Relaxed crystal structures

Hf35Al14C21Br (R3), no spin, relaxed in r2SCAN:
{"group": "R3", "cell": {"a": 8.698, "c": 51.383}, "sites": [["Br", "3a", 0, 0, 0.2372], ["Hf", "3a", 0, 0, 0.0005], ["Hf", "9b", 0.1421, 0.4269, 0.0006], ["Hf", "9b", 0.8575, 0.5718, 0.0007], ["Hf", "3a", 0, 0, 0.1887], ["Hf", "9b", 0.1435, 0.4322, 0.1893], ["Hf", "9b", 0.8571, 0.5684, 0.1901], ["Hf", "3a", 0, 0, 0.808], ["Hf", "9b", 0.142, 0.4269, 0.8079], ["Hf", "9b", 0.8582, 0.5722, 0.8077], ["Hf", "3a", 0, 0, 0.2855], ["Hf", "9b", 0.1427, 0.4315, 0.2843], ["Hf", "9b", 0.8566, 0.5687, 0.2837], ["Hf", "3a", 0, 0, 0.717], ["Hf", "9b", 0.1432, 0.4289, 0.7171], ["Hf", "9b", 0.857, 0.5715, 0.717], ["Al", "3a", 0, 0, 0.0961], ["Al", "9b", 0.1421, 0.4275, 0.0959], ["Al", "9b", 0.8561, 0.5715, 0.096], ["Al", "3a", 0, 0, 0.9035], ["Al", "9b", 0.3289, 0.0574, 0.2366], ["Al", "9b", 0.8645, 0.5531, 0.9033], ["C", "3a", 0, 0, 0.4982], ["C", "9b", 0.1428, 0.429, 0.4987], ["C", "9b", 0.8574, 0.5716, 0.499], ["C", "3a", 0, 0, 0.3609], ["C", "9b", 0.1428, 0.4286, 0.3608], ["C", "9b", 0.8571, 0.5716, 0.3608], ["C", "3a", 0, 0, 0.6406], ["C", "9b", 0.1433, 0.4293, 0.6404], ["C", "9b", 0.8579, 0.5724, 0.6402]]}
